Relaxed structures from a DFT study of gaseous Ta(SiCl3)Cl4; name: tetrachloro(trichlorosilyl)tantalum

They can include metastable forms and fragments. An ion may have rearranged or come apart. Learned potentials proposed many of the starting structures.

The cation of Ta(SiCl3)Cl4 (7 Cl, 1 Si and 1 Ta atoms, charge +1, doublet), relaxed in ωB97X-D3(BJ):
9
pbc="F F F"
Ta 1.06 1.042 -0.529
Cl -2.639 -0.715 1.923
Si -1.239 -1.233 0.634
Cl 0.641 -0.941 1.389
Cl -1.43 -3.01 -0.201
Cl 1.274 2.421 1.223
Cl 2.703 -0.289 -1.272
Cl -1.232 0.218 -0.929
Cl 0.861 2.507 -2.239

The anion of Ta(SiCl3)Cl4 (7 Cl, 1 Si and 1 Ta atoms, charge -1, doublet), relaxed in ωB97X-D3(BJ):
9
pbc="F F F"
Ta -1.102 0.451 0.412
Cl 2.048 -1.99 0.741
Si 1.179 -0.501 -0.447
Cl 2.72 0.904 -0.622
Cl 1.15 -1.386 -2.343
Cl -3.331 0.96 1.168
Cl -1.688 -1.778 0.124
Cl 0.027 1.307 2.238
Cl -1.003 2.034 -1.27

The neutral form of Ta(SiCl3)Cl3 (6 Cl, 1 Si and 1 Ta atoms, doublet), relaxed in ωB97X-D3(BJ):
8
pbc="F F F"
Ta -0.475 -0.095 1.309
Cl 1.544 -1.626 -1.624
Si 0.43 -0.004 -1.063
Cl -1.13 0.153 -2.374
Cl 1.61 1.653 -1.263
Cl -1.651 1.838 1.577
Cl 1.507 -0.038 2.392
Cl -1.836 -1.88 1.046

The cation of Ta(SiCl3)Cl3 (6 Cl, 1 Si and 1 Ta atoms, charge +1, singlet), relaxed in ωB97X-D3(BJ):
8
pbc="F F F"
Ta -0.295 0.13 1.119
Cl 1.686 -1.557 -1.862
Si 0.258 -0.286 -1.316
Cl -0.975 0.264 -2.776
Cl 1.171 1.485 -0.446
Cl -1.66 1.856 1.432
Cl 1.41 -0.239 2.496
Cl -1.594 -1.654 1.353

The anion of Ta(SiCl3)Cl3 (6 Cl, 1 Si and 1 Ta atoms, charge -1, triplet), relaxed in ωB97X-D3(BJ):
8
pbc="F F F"
Ta -0.429 -0.174 1.3
Cl 1.528 -1.401 -1.834
Si 0.345 0.14 -1.035
Cl -1.16 0.336 -2.487
Cl 1.529 1.836 -1.399
Cl -1.657 1.774 1.739
Cl 1.555 -0.377 2.531
Cl -1.712 -2.133 1.186
